Relaxed structures from a DFT study of these cases:
- bis(ethylcyclopentadienyl)ruthenium adsorbed on a full inhibitor layer of ethanol (bound by EtOH + OH* → C2H5O* + H2O; 4.1 per nm²) on amorphous TiO2 with 4.1 OH per nm²
- the reaction [C2H5O]* + Ru(EtCp)2 → EtCp* + [C2H5O]Ru(EtCp) (Ru(EtCp)2 = bis(ethylcyclopentadienyl)ruthenium) at a full inhibitor layer of ethanol (bound by EtOH + OH* → C2H5O* + H2O; 4.1 per nm²) on amorphous TiO2 with 4.1 OH per nm²
- bis(ethylcyclopentadienyl)ruthenium adsorbed on a full inhibitor layer of ethanol (bound by EtOH + OH* → C2H5O* + H2O; 4.1 per nm²), less one molecule per cell, on amorphous TiO2 with 4.1 OH per nm²
- the reaction O-H* + Ru(EtCp)2 → O-Ru(EtCp)* + EtCpH (Ru(EtCp)2 = bis(ethylcyclopentadienyl)ruthenium) at a full inhibitor layer of ethanol (bound by EtOH + OH* → C2H5O* + H2O; 4.1 per nm²), less one molecule per cell, on amorphous TiO2 with 4.1 OH per nm²
- the reaction [C2H5O]* + Ru(EtCp)2 → EtCp* + [C2H5O]Ru(EtCp) (Ru(EtCp)2 = bis(ethylcyclopentadienyl)ruthenium) at a full inhibitor layer of ethanol (bound by EtOH + OH* → C2H5O* + H2O; 4.1 per nm²), less one molecule per cell, on amorphous TiO2 with 4.1 OH per nm²

They can include metastable forms and reference structures, such as a clean host or a free molecule. Learned potentials proposed many of the starting structures, and made any amorphous part.

A slab (C26H48O75RuTi36), relaxed in r2SCAN+rVV10 with the first 47 atoms held:
186
Lattice="13 0 0 -6.5 11.2583 0 0 0 30" pbc="T T F"
O 7.145 3.862 6
O -3.152 5.491 6.403
O 4.19 3.112 6.476
O 3.922 0.177 6.751
Ti 8.773 4.061 6.781
O -2.293 8.465 6.923
O 9.6 2.466 7.042
Ti 5.65 3.967 7.069
Ti -2.344 6.75 7.475
Ti 3.905 1.723 7.724
O 5.365 5.664 7.66
Ti -2.189 10.043 7.885
O -0.652 6.258 7.987
Ti 9.406 1.253 8.396
O 8.118 4.448 8.43
O 4.618 8.38 8.356
O 4.009 11.092 8.418
O 5.609 2.754 8.466
O 7.615 0.843 8.588
O 2.293 1.978 8.579
O -0.467 9.516 8.633
O -3.709 9.711 8.83
Ti 5.281 6.845 9.042
O 4.681 0.531 9.054
O -3.212 6.684 9.059
O 7.301 7.459 9.077
O 1.489 4.777 9.332
O 6.505 10.214 9.357
Ti 4.756 9.804 9.48
Ti 6.247 1.338 9.596
Ti 8.244 5.801 9.605
Ti 0.101 5.889 9.558
Ti -5.105 9.102 9.731
O 9.809 2.031 9.945
O 3.756 6.204 9.909
Ti 1.299 1.832 10.098
Ti 0.307 9.35 10.187
O 2.165 9.78 10.227
O -0.526 1.768 10.281
O 6.402 5.481 10.282
O 0.693 7.411 10.531
Ti 2.87 4.807 10.566
O -1.097 5.112 10.661
O 4.293 3.589 10.766
O 5.373 8.192 10.752
O -0.17 11.157 10.923
O 1.778 0.325 10.963
O 6.797 2.592 11.054
O 8.906 5.025 11.147
Ti 10.991 1.404 11.19
O 1.796 3.083 11.326
O -1.352 8.969 11.32
O 4.398 10.716 11.268
Ti 5.805 4.265 11.445
O -4.416 8.736 11.435
Ti -2.446 4.914 11.818
Ti 2.671 10.095 11.947
O 10.707 3.041 12.146
O 1.999 5.453 12.132
O 8.787 0.696 12.165
Ti -2.845 8.588 12.276
O 4.719 5.628 12.414
Ti 1.479 7.273 12.383
Ti 5.057 7.549 12.374
O 3.143 8.165 12.438
O 0.945 9.39 12.427
O -2.461 6.753 12.496
Ti 7.475 1.836 12.65
Ti 2.219 0.147 12.718
Ti -0.702 10.448 12.672
O -2.67 10.547 12.768
O 6.832 7.045 12.941
O 11.947 1.199 13.071
Ti 1.888 3.506 13.191
O 6.366 3.915 13.308
O 6.187 0.836 13.369
O 2.29 1.724 13.516
O 5.487 9.015 13.512
O -5.526 10.393 13.581
O -2.212 4.739 13.786
O 0.567 7.04 13.848
Ti -1.426 2.975 13.872
Ti 7.378 8.414 13.921
O 0.29 3.588 13.995
Ti 5.493 10.856 13.98
O 8.421 2.597 14.102
O -3.688 8.204 14.05
Ti 4.79 4.992 14.24
O -0.993 9.305 14.176
O 3.551 10.632 14.156
O 3.251 4.085 14.272
Ti -2.953 6.419 14.329
O 4.459 6.696 14.806
O 8.507 5.65 14.87
Ti 7.498 4.142 14.968
Ti -0.111 8.229 15.264
O 10.834 2.416 15.406
O 7.851 0.375 15.624
H 5.1 0.505 15.57
O -1.598 6.69 15.586
O 6.901 8.135 15.641
O 1.562 8.893 15.61
O 6.046 11.251 15.614
O 5.929 4.595 15.685
H 1.73 1.62 15.788
Ti 9.095 1.893 15.78
Ti 2.842 10.135 15.758
H 5.726 2.084 16.074
H -5.128 10.45 16.086
H -1.057 4.795 16.194
Ti 5.215 7.688 16.173
C 5.602 1.041 16.373
H 1.642 4.932 16.367
O 8.253 3.257 16.501
O 4.177 9.136 16.505
C -5.854 11.159 16.499
C 6.92 0.395 16.736
C 1.29 1.252 16.715
C -1.334 5.748 16.655
H -2.358 10.029 16.797
O -0.782 8.724 16.921
O 9.774 0.427 17.004
H 9.557 5.414 16.989
H -2.805 8.349 17.045
H 0.575 1.994 17.076
H 0.263 10.619 17.051
H -0.473 6.117 17.218
H 4.96 1.035 17.26
C 2.194 5.111 17.278
C -2.069 9.113 17.331
H 6.776 10.73 17.438
H 2.084 1.161 17.461
H 3.441 3.265 17.46
H 7.379 0.929 17.579
C -2.536 5.601 17.562
H 11.546 1.212 17.68
H 7.226 5.723 17.716
O 5.536 6.891 17.736
C 3.148 4.225 17.858
H 1.533 7.162 17.905
C 10.743 0.565 18.042
C 2.137 6.285 18.092
H -2.402 4.75 18.229
H -2.681 6.495 18.167
H 7.917 8.084 18.158
H 4.664 10.835 18.239
C 6.657 6.356 18.406
H -0.936 3.236 18.477
C -2.099 9.341 18.829
H 3.375 8.881 18.885
C 3.665 4.846 19.034
C 7.522 7.467 18.969
H 9.658 2.123 19.073
H -1.387 10.119 19.113
H 6.285 5.709 19.208
C 3.054 6.132 19.182
H -3.096 9.647 19.153
C 10.085 1.137 19.279
Ru 1.537 4.55 19.297
C -0.359 3.487 19.353
H -1.826 8.427 19.363
H 8.361 7.05 19.53
H 9.284 0.48 19.625
H 0.97 1.7 19.6
H 6.939 8.101 19.64
H 4.416 4.43 19.689
H 1.86 8.625 19.754
C 2.948 8.573 19.841
C 0.651 2.671 19.948
H -1.155 5.496 19.952
H 10.817 1.251 20.08
C -0.472 4.682 20.132
C 3.419 7.169 20.203
H 4.511 7.177 20.294
H 3.254 9.291 20.605
H 0.547 7.35 21.034
C 1.161 3.366 21.085
C 0.468 4.613 21.21
H 3.035 6.887 21.189
H 1.936 3.013 21.749
H -0.972 6.986 21.854
C 0.114 6.995 21.971
C 0.643 5.608 22.311
H 1.704 5.663 22.572
H 0.355 7.713 22.756
H 0.134 5.236 23.209

A slab (C26H48O75RuTi36), relaxed in r2SCAN+rVV10 with the first 47 atoms held:
186
Lattice="13 0 0 -6.5 11.2583 0 0 0 30" pbc="T T F"
O 7.145 3.862 6
O -3.152 5.491 6.403
O 4.19 3.112 6.476
O 3.922 0.177 6.751
Ti 8.773 4.061 6.781
O -2.293 8.465 6.923
O 9.6 2.466 7.042
Ti 5.65 3.967 7.069
Ti -2.344 6.75 7.476
Ti 3.905 1.723 7.724
O 5.365 5.664 7.66
Ti -2.189 10.043 7.885
O -0.652 6.258 7.987
Ti 9.406 1.253 8.396
O 8.118 4.448 8.43
O 4.618 8.38 8.356
O 4.009 11.092 8.418
O 5.609 2.754 8.466
O 7.615 0.843 8.588
O 2.293 1.978 8.579
O -0.467 9.516 8.633
O -3.709 9.711 8.83
Ti 5.281 6.845 9.042
O 4.681 0.531 9.054
O -3.212 6.684 9.059
O 7.301 7.459 9.077
O 1.489 4.777 9.332
O 6.505 10.214 9.357
Ti 4.756 9.804 9.48
Ti 6.247 1.338 9.596
Ti 8.244 5.801 9.605
Ti 0.101 5.889 9.558
Ti -5.105 9.102 9.731
O 9.809 2.031 9.945
O 3.756 6.204 9.909
Ti 1.299 1.832 10.098
Ti 0.307 9.35 10.187
O 2.165 9.78 10.227
O -0.526 1.768 10.281
O 6.402 5.481 10.282
O 0.693 7.411 10.531
Ti 2.87 4.807 10.566
O -1.097 5.112 10.661
O 4.293 3.589 10.766
O 5.373 8.192 10.752
O -0.17 11.157 10.923
O 1.778 0.325 10.963
O 6.795 2.592 11.058
O 8.902 5.016 11.144
Ti 10.99 1.399 11.188
O 1.801 3.08 11.327
O -1.353 8.966 11.32
O 4.397 10.713 11.266
Ti 5.806 4.265 11.448
O -4.417 8.736 11.434
Ti -2.45 4.908 11.812
Ti 2.669 10.092 11.946
O 10.699 3.033 12.143
O 2.001 5.452 12.132
O 8.79 0.694 12.176
Ti -2.847 8.584 12.274
O 4.721 5.633 12.42
Ti 1.481 7.276 12.379
Ti 5.062 7.554 12.376
O 3.148 8.17 12.443
O 0.946 9.393 12.421
O -2.476 6.747 12.487
Ti 2.219 0.15 12.721
Ti 7.476 1.835 12.654
Ti -0.706 10.449 12.672
O -2.675 10.547 12.766
O 6.833 7.046 12.956
O 11.94 1.19 13.072
Ti 1.896 3.501 13.19
O 6.369 3.922 13.313
O 6.188 0.837 13.372
O 2.301 1.725 13.527
O 5.491 9.022 13.513
O -5.519 10.395 13.594
O -2.22 4.731 13.778
O 0.555 7.064 13.831
Ti -1.435 2.968 13.865
Ti 7.376 8.417 13.938
O 0.284 3.576 13.964
Ti 5.493 10.857 13.994
O 8.413 2.591 14.117
O -3.69 8.2 14.05
Ti 4.794 4.993 14.244
O -0.989 9.316 14.172
O 3.556 10.63 14.19
O 3.244 4.105 14.286
Ti -2.963 6.412 14.323
O 4.469 6.697 14.83
O 8.514 5.642 14.905
Ti 7.502 4.135 14.99
Ti -0.114 8.242 15.274
O 10.832 2.411 15.405
O 12.551 0.006 15.625
H 5.111 0.336 15.603
O 7.856 0.361 15.645
O -1.602 6.698 15.554
O 1.558 8.886 15.642
O 5.922 4.573 15.693
H 0.544 5.13 15.744
O 6.904 8.136 15.658
Ti 9.095 1.882 15.79
Ti 2.853 10.125 15.788
H 1.725 1.665 15.9
H 5.651 1.969 16.029
H -5.11 10.489 16.087
Ti 5.227 7.669 16.205
C 5.582 0.937 16.379
O 8.26 3.246 16.517
H -1.861 4.849 16.454
O 4.179 9.117 16.538
C -5.859 11.163 16.518
C -1.309 5.779 16.628
C 0.178 5.531 16.688
H -2.559 9.85 16.729
C 6.933 0.378 16.764
C 1.252 1.263 16.796
H 0.716 6.455 16.931
O -0.847 8.738 16.901
O 9.779 0.423 17.025
H 0.501 1.976 17.139
H -2.814 8.153 17.115
H 0.327 10.609 17.124
H 4.941 0.934 17.266
C -2.159 9.013 17.319
H 8.077 6.29 17.356
H 6.773 10.691 17.435
H 0.418 4.832 17.492
H 7.365 0.97 17.581
H 2.009 1.163 17.578
H -1.68 6.235 17.551
H 11.543 1.216 17.709
O 5.449 6.804 17.739
H 2.679 5.557 17.761
C 10.738 0.57 18.07
H 6.127 4.92 18.133
H 2.261 7.891 18.1
H 3.342 3.01 18.234
H 4.658 10.841 18.277
C 7.736 6.34 18.392
C 6.278 5.94 18.495
C 3.011 5.166 18.709
H -0.517 3.129 18.826
H 7.886 7.36 18.754
C -2.186 9.341 18.8
C 3.372 3.81 18.958
H 8.347 5.66 18.991
H -1.548 10.201 19.017
H 9.649 2.141 19.078
H -3.205 9.574 19.12
C 2 8.018 19.152
C 10.071 1.156 19.296
H 1.025 7.553 19.313
H 1.902 9.091 19.332
H -1.825 8.494 19.388
H 5.932 5.985 19.533
H 9.267 0.505 19.644
H -0.775 5.721 19.554
C -0.249 3.552 19.782
H 4.027 7.873 19.841
C 3.214 5.925 19.903
H 10.797 1.276 20.103
C 3.059 7.405 20.061
C -0.39 4.92 20.168
C 3.801 3.712 20.315
Ru 1.719 4.368 20.289
H 4.144 2.818 20.813
H 0.509 1.783 20.928
C 0.284 2.838 20.897
C 3.703 5.015 20.896
H 2.834 7.628 21.108
C 0.05 5.065 21.521
H 0.121 7.175 21.64
H 3.968 5.277 21.91
C 0.467 3.768 21.967
C -0.015 6.328 22.32
H -1.026 6.43 22.732
H 0.856 3.531 22.945
H 2.013 6.29 23.069
C 0.999 6.405 23.453
H 0.932 7.363 23.971
H 0.831 5.619 24.191

A slab (C26H48O75RuTi36), relaxed in r2SCAN+rVV10 with the first 47 atoms held:
186
Lattice="13 0 0 -6.5 11.2583 0 0 0 30" pbc="T T F"
O 7.145 3.862 6
O -3.152 5.491 6.403
O 4.19 3.112 6.476
O 3.922 0.177 6.751
Ti 8.773 4.061 6.781
O -2.293 8.465 6.923
O 9.6 2.466 7.042
Ti 5.65 3.967 7.069
Ti -2.344 6.75 7.476
Ti 3.905 1.723 7.724
O 5.365 5.664 7.66
Ti -2.189 10.043 7.885
O -0.652 6.258 7.987
Ti 9.406 1.253 8.396
O 8.118 4.448 8.43
O 4.618 8.38 8.356
O 4.009 11.092 8.418
O 5.609 2.754 8.466
O 7.615 0.843 8.588
O 2.293 1.978 8.579
O -0.467 9.516 8.633
O -3.709 9.711 8.83
Ti 5.281 6.845 9.042
O 4.681 0.531 9.054
O -3.212 6.684 9.059
O 7.301 7.459 9.077
O 1.489 4.777 9.332
O 6.505 10.214 9.357
Ti 4.756 9.804 9.48
Ti 6.247 1.338 9.596
Ti 8.244 5.801 9.605
Ti 0.101 5.889 9.558
Ti -5.105 9.102 9.731
O 9.809 2.031 9.945
O 3.756 6.204 9.909
Ti 1.299 1.832 10.098
Ti 0.307 9.35 10.187
O 2.165 9.78 10.227
O -0.526 1.768 10.281
O 6.402 5.481 10.282
O 0.693 7.411 10.531
Ti 2.87 4.807 10.566
O -1.097 5.112 10.661
O 4.293 3.589 10.766
O 5.373 8.192 10.752
O -0.17 11.157 10.923
O 1.778 0.325 10.963
O 6.795 2.591 11.059
O 8.902 5.017 11.144
Ti 10.99 1.399 11.188
O 1.801 3.08 11.328
O -1.355 8.967 11.315
O 4.396 10.713 11.266
Ti 5.805 4.266 11.448
O -4.412 8.738 11.433
Ti -2.45 4.91 11.813
Ti 2.67 10.091 11.945
O 10.7 3.034 12.141
O 2.001 5.452 12.131
O 8.792 0.695 12.175
Ti -2.844 8.588 12.279
O 4.72 5.634 12.418
Ti 1.482 7.274 12.378
Ti 5.062 7.554 12.377
O 3.147 8.171 12.442
O 0.945 9.394 12.422
O -2.476 6.748 12.49
Ti 2.215 0.148 12.721
Ti 7.478 1.834 12.654
Ti -0.705 10.45 12.669
O -2.675 10.553 12.763
O 6.831 7.048 12.958
O 11.938 1.19 13.072
Ti 1.892 3.499 13.19
O 6.367 3.923 13.313
O 6.192 0.833 13.375
O 2.292 1.723 13.53
O 5.487 9.021 13.517
O -5.523 10.393 13.595
O -2.227 4.729 13.778
O 0.556 7.059 13.83
Ti -1.438 2.968 13.865
Ti 7.373 8.416 13.945
O 0.28 3.579 13.963
Ti 5.492 10.857 13.996
O 8.411 2.592 14.116
O -3.695 8.198 14.054
Ti 4.792 4.992 14.242
O -1.006 9.296 14.153
O 3.553 10.632 14.189
O 3.243 4.102 14.283
Ti -2.966 6.413 14.324
O 4.463 6.696 14.826
O 8.511 5.642 14.908
Ti 7.499 4.136 14.991
Ti -0.121 8.24 15.266
O 10.829 2.411 15.405
O 12.551 0.01 15.626
H 5.108 0.301 15.607
O 7.853 0.363 15.645
O -1.599 6.691 15.551
O 1.548 8.891 15.631
O 5.919 4.574 15.693
O 6.897 8.133 15.664
Ti 9.094 1.883 15.791
H 0.554 5.126 15.755
Ti 2.846 10.126 15.785
H 1.693 1.693 15.908
H 5.634 1.945 16.004
H -5.103 10.505 16.075
Ti 5.217 7.667 16.204
C 5.574 0.919 16.373
H -1.854 4.841 16.447
O 8.257 3.247 16.518
O 4.172 9.118 16.534
C -5.856 11.167 16.516
C -1.307 5.773 16.626
C 0.18 5.53 16.695
H -2.587 9.83 16.712
C 6.93 0.38 16.765
C 1.247 1.267 16.808
H 0.715 6.457 16.938
O -0.859 8.744 16.888
O 9.776 0.424 17.025
H -2.817 8.134 17.116
H 0.335 10.613 17.134
H 0.5 1.966 17.189
H 4.933 0.927 17.26
C -2.173 9.005 17.309
H 8.048 6.282 17.377
H 6.783 10.681 17.429
H 0.416 4.836 17.504
H -1.687 6.226 17.546
H 7.355 0.985 17.576
H 2.027 1.157 17.566
H 11.535 1.23 17.706
O 5.421 6.795 17.738
H 2.687 5.538 17.819
C 10.74 0.57 18.065
H 6.092 4.907 18.127
H 2.269 7.882 18.062
H 4.673 10.843 18.258
H 3.299 3.003 18.417
C 7.7 6.322 18.41
C 6.24 5.925 18.498
C 2.989 5.182 18.79
H 7.849 7.339 18.783
C -2.2 9.349 18.786
H -0.572 3.206 18.904
H 8.305 5.637 19.008
H -1.577 10.222 18.991
H 9.638 2.114 19.098
C 3.324 3.834 19.106
C 2.003 8.065 19.104
H -3.221 9.566 19.108
H 1.927 9.149 19.23
C 10.075 1.134 19.302
H 1.017 7.631 19.28
H -1.82 8.515 19.381
H -0.809 5.829 19.527
H 5.884 5.965 19.533
H 9.284 0.468 19.651
C -0.319 3.663 19.848
H 4.021 7.92 19.819
C 3.177 5.989 19.956
C 3.043 7.476 20.049
H 10.806 1.255 20.104
C -0.449 5.046 20.178
Ru 1.649 4.47 20.372
C 3.722 3.789 20.475
H 4.045 2.914 21.016
C 0.175 2.986 21.003
C 3.631 5.116 20.997
H 0.378 1.929 21.082
H 2.811 7.747 21.083
C -0.04 5.236 21.535
H 0.053 7.349 21.577
C 0.345 3.952 22.041
H 3.882 5.418 22.003
C -0.106 6.53 22.284
H -1.124 6.658 22.673
H 0.7 3.746 23.039
H 1.907 6.496 23.073
C 0.887 6.638 23.434
H 0.821 7.615 23.914
H 0.695 5.881 24.197

A slab (C12H30O75Ti36), relaxed in r2SCAN+rVV10 with the first 47 atoms held:
153
Lattice="13 0 0 -6.5 11.2583 0 0 0 27.5" pbc="T T F"
O 7.145 3.862 6
O -3.152 5.491 6.403
O 4.19 3.112 6.476
O 3.922 0.177 6.751
Ti 8.773 4.061 6.781
O -2.293 8.465 6.923
O 9.6 2.466 7.042
Ti 5.65 3.967 7.069
Ti -2.344 6.75 7.476
Ti 3.905 1.723 7.724
O 5.365 5.664 7.66
Ti -2.189 10.043 7.885
O -0.652 6.258 7.987
Ti 9.406 1.253 8.396
O 8.118 4.448 8.43
O 4.618 8.38 8.356
O 4.009 11.092 8.418
O 5.609 2.754 8.466
O 7.615 0.843 8.588
O 2.293 1.978 8.579
O -0.467 9.516 8.633
O -3.709 9.711 8.83
Ti 5.281 6.845 9.042
O 4.681 0.531 9.054
O -3.212 6.684 9.059
O 7.301 7.459 9.077
O 1.489 4.777 9.332
O 6.505 10.214 9.357
Ti 4.756 9.804 9.48
Ti 6.247 1.338 9.596
Ti 8.244 5.801 9.605
Ti 0.101 5.889 9.558
Ti -5.105 9.102 9.731
O 9.809 2.031 9.945
O 3.756 6.204 9.909
Ti 1.299 1.832 10.098
Ti 0.307 9.35 10.187
O 2.165 9.78 10.227
O -0.526 1.768 10.281
O 6.402 5.481 10.282
O 0.693 7.411 10.531
Ti 2.87 4.807 10.566
O -1.097 5.112 10.661
O 4.293 3.589 10.766
O 5.373 8.192 10.752
O -0.17 11.157 10.923
O 1.778 0.325 10.963
O 6.796 2.591 11.058
O 8.904 5.027 11.149
Ti 10.99 1.4 11.188
O 1.8 3.08 11.329
O -1.361 8.972 11.311
O 4.398 10.712 11.267
Ti 5.805 4.265 11.445
O -4.402 8.733 11.429
Ti -2.448 4.915 11.818
Ti 2.671 10.091 11.945
O 10.709 3.037 12.14
O 1.997 5.452 12.131
O 8.797 0.698 12.174
Ti -2.842 8.59 12.29
O 4.714 5.637 12.404
Ti 1.482 7.273 12.38
Ti 5.057 7.556 12.378
O 3.146 8.173 12.436
O 0.945 9.398 12.424
O -2.457 6.75 12.507
Ti 7.481 1.831 12.649
Ti 2.203 0.138 12.724
Ti -0.708 10.45 12.661
O -2.681 10.558 12.765
O 6.824 7.037 12.976
O 11.941 1.187 13.074
Ti 1.888 3.494 13.191
O 6.357 3.934 13.313
O 6.194 0.83 13.371
O 2.271 1.714 13.531
O 5.484 9.015 13.525
O -5.525 10.375 13.603
O -2.227 4.726 13.782
O 0.574 7.065 13.842
Ti -1.434 2.967 13.866
O 0.281 3.584 13.977
Ti 7.36 8.394 13.978
Ti 5.489 10.851 13.996
O 8.407 2.609 14.105
O -3.705 8.188 14.064
O -1.028 9.27 14.125
Ti 4.785 5.003 14.225
O 3.546 10.628 14.181
O 3.253 4.087 14.269
Ti -2.939 6.413 14.34
O 4.421 6.71 14.788
O 8.534 5.652 14.923
Ti 7.498 4.161 14.982
Ti -0.136 8.249 15.265
O 10.822 2.412 15.401
O 12.548 0 15.627
H 5.087 0.345 15.574
O 7.842 0.381 15.632
O -1.557 6.666 15.567
O 5.925 4.63 15.681
O 6.855 8.092 15.69
O 1.515 8.918 15.664
Ti 9.08 1.898 15.778
Ti 2.831 10.139 15.781
H 1.658 1.698 15.879
H 5.64 1.985 15.942
H 0.585 5.089 15.918
H -5.099 10.501 16.063
Ti 5.155 7.646 16.198
C 5.561 0.968 16.331
O 8.242 3.261 16.507
H -1.845 4.864 16.535
O 4.15 9.124 16.523
H -2.669 9.823 16.464
C -5.851 11.161 16.51
C 6.905 0.411 16.739
C -1.299 5.8 16.692
C 1.248 1.265 16.791
C 0.186 5.545 16.823
O -0.94 8.793 16.846
O 9.762 0.439 17.015
H 0.734 6.47 17.037
H -2.9 8.16 16.983
H 0.291 10.647 17.108
H 4.915 1.005 17.212
H 0.504 1.952 17.198
C -2.285 9.057 17.153
H 6.795 10.674 17.425
H 2.058 1.161 17.518
H 7.869 6.16 17.462
H 7.33 1.012 17.554
H 11.563 1.221 17.602
H -1.697 6.295 17.583
H 0.369 4.874 17.665
O 5.247 6.741 17.728
C 10.763 0.603 18.017
H 5.858 4.832 18.112
H 4.671 10.875 18.246
C 6.011 5.841 18.505
C 7.483 6.197 18.481
C -2.433 9.507 18.593
H -3.482 9.722 18.815
H -1.848 10.409 18.781
H 7.645 7.204 18.874
H 9.742 2.231 19.003
H 8.047 5.487 19.09
C 10.16 1.25 19.245
H -2.088 8.729 19.277
H 5.619 5.88 19.528
H 9.364 0.63 19.66
H 10.926 1.386 20.011

A slab (C17H34O74Ti36), relaxed in r2SCAN+rVV10 with the first 47 atoms held:
161
Lattice="13 0 0 -6.5 11.2583 0 0 0 30" pbc="T T F"
O 7.145 3.862 6
O -3.152 5.491 6.403
O 4.19 3.112 6.476
O 3.922 0.177 6.751
Ti 8.773 4.061 6.781
O -2.293 8.465 6.923
O 9.6 2.466 7.042
Ti 5.65 3.967 7.07
Ti -2.344 6.75 7.475
Ti 3.905 1.723 7.724
O 5.365 5.664 7.66
Ti -2.189 10.043 7.885
O -0.652 6.258 7.987
Ti 9.406 1.253 8.396
O 8.118 4.448 8.43
O 4.618 8.38 8.356
O 4.009 11.092 8.418
O 5.609 2.754 8.466
O 7.615 0.843 8.588
O 2.293 1.978 8.579
O -0.467 9.516 8.633
O -3.709 9.711 8.83
Ti 5.281 6.845 9.042
O 4.681 0.531 9.054
O -3.212 6.684 9.059
O 7.301 7.459 9.077
O 1.489 4.777 9.332
O 6.505 10.214 9.357
Ti 4.756 9.804 9.48
Ti 6.247 1.338 9.596
Ti 8.244 5.801 9.605
Ti 0.101 5.889 9.558
Ti -5.105 9.102 9.731
O 9.809 2.031 9.945
O 3.756 6.204 9.909
Ti 1.299 1.832 10.098
Ti 0.307 9.35 10.187
O 2.165 9.78 10.227
O -0.526 1.768 10.281
O 6.402 5.481 10.282
O 0.693 7.411 10.531
Ti 2.87 4.807 10.566
O -1.097 5.112 10.661
O 4.293 3.589 10.766
O 5.373 8.192 10.752
O -0.17 11.157 10.923
O 1.778 0.325 10.963
O 6.786 2.597 11.031
O 8.909 5.021 11.145
Ti 10.99 1.398 11.185
O 1.804 3.079 11.329
O -1.365 8.973 11.329
O 4.399 10.708 11.267
Ti 5.806 4.269 11.45
O -4.394 8.726 11.42
Ti -2.447 4.912 11.82
Ti 2.664 10.119 11.952
O 8.773 0.711 12.132
O 10.722 3.035 12.134
O 2.012 5.452 12.133
Ti -2.854 8.585 12.305
Ti 1.487 7.273 12.378
Ti 5.063 7.563 12.373
O 0.947 9.399 12.43
O 4.736 5.639 12.479
O -2.469 6.744 12.517
O 3.152 8.159 12.459
Ti 7.454 1.851 12.636
Ti 2.186 0.121 12.727
Ti -0.714 10.445 12.659
O -2.693 10.55 12.781
O 6.818 7.035 13.015
O 11.952 1.178 13.066
Ti 1.9 3.486 13.189
O 6.443 3.89 13.264
O 6.18 0.84 13.358
O 2.254 1.701 13.53
O 5.466 8.996 13.542
O -5.542 10.349 13.603
O -2.245 4.71 13.789
O 0.562 7.053 13.831
Ti -1.42 2.962 13.858
O 0.288 3.595 13.964
Ti 7.324 8.376 14.05
Ti 5.48 10.84 13.99
O 8.457 2.553 14.092
O -3.724 8.176 14.079
O -1.022 9.275 14.138
O 3.516 10.655 14.112
O 3.266 4.067 14.274
Ti 4.809 4.968 14.287
Ti -2.968 6.401 14.344
Ti 7.553 4.083 14.949
O 8.506 5.637 14.924
O 4.494 6.561 15.1
Ti -0.143 8.226 15.259
O 10.869 2.382 15.399
O 12.557 0.012 15.611
H 5.11 0.284 15.589
O 7.849 0.345 15.614
O -1.574 6.658 15.566
O 5.952 4.366 15.659
O 1.523 8.861 15.666
Ti 2.816 10.108 15.708
Ti 9.133 1.842 15.758
O 6.828 8.071 15.76
H 1.595 1.802 15.867
H 0.54 5.039 15.916
H 5.639 1.928 15.973
H -5.05 10.595 15.998
C 5.578 0.906 16.35
O 4.202 9.136 16.345
O 8.324 3.208 16.494
H -1.892 4.867 16.548
Ti 5.179 7.618 16.462
H -2.632 9.838 16.511
C -5.826 11.21 16.47
C 6.934 0.367 16.74
C -1.328 5.795 16.694
C 1.215 1.333 16.774
C 0.153 5.511 16.819
O -0.919 8.767 16.86
O 9.785 0.368 16.982
H 0.716 6.431 17.016
H -2.886 8.16 16.961
H 0.339 10.603 17.116
H 4.938 0.918 17.237
H 0.445 1.977 17.202
C -2.261 9.04 17.171
H -6.135 10.688 17.383
H 7.365 0.977 17.543
H 2.038 1.252 17.49
H 8.354 6.895 17.529
H -1.709 6.303 17.584
H 11.505 1.242 17.671
H 0.327 4.846 17.668
H 5.263 4.828 17.706
H 7.873 5.22 17.734
C 10.776 0.496 17.996
C 5.251 5.84 18.075
H 4.792 10.796 18.087
C 7.827 6.207 18.197
H 3.074 6.31 18.206
C 4.1 6.623 18.339
C 6.399 6.631 18.313
C -2.412 9.435 18.627
C 5.942 7.911 18.731
C 4.532 7.896 18.766
H -3.461 9.652 18.851
H -1.819 10.322 18.853
H 3.893 8.735 18.995
H 6.576 8.757 18.955
H 9.606 1.857 19.194
C 10.124 0.902 19.301
H -2.081 8.626 19.282
H 9.559 5.828 19.452
H 9.398 0.153 19.623
C 8.526 6.167 19.558
H 8.541 7.153 20.026
H 10.879 1.008 20.083
H 8.015 5.483 20.238

A molecule (C9H14ORu), relaxed in r2SCAN+rVV10:
25
C9H14ORu
C 1.595 -2.266 -0.931
C 0.599 -2.028 -2.047
O 0.17 -0.688 -2.071
H 1.139 -2.038 0.034
H 2.465 -1.62 -1.058
H 1.928 -3.306 -0.924
H 1.047 -2.263 -3.02
H -0.279 -2.674 -1.924
Ru -0.141 0.887 -1.149
C -1.434 1.735 0.293
C -0.268 1.164 0.918
C -0.229 0.087 1.952
C -1.315 -0.969 1.785
C 0.87 1.877 0.395
C 0.4 2.87 -0.524
C -1.017 2.784 -0.579
H -2.453 1.41 0.44
H 0.759 -0.382 1.921
H -0.317 0.551 2.942
H -1.265 -1.413 0.789
H -2.31 -0.54 1.91
H -1.202 -1.762 2.525
H 1.901 1.687 0.653
H 1.017 3.534 -1.11
H -1.66 3.363 -1.223
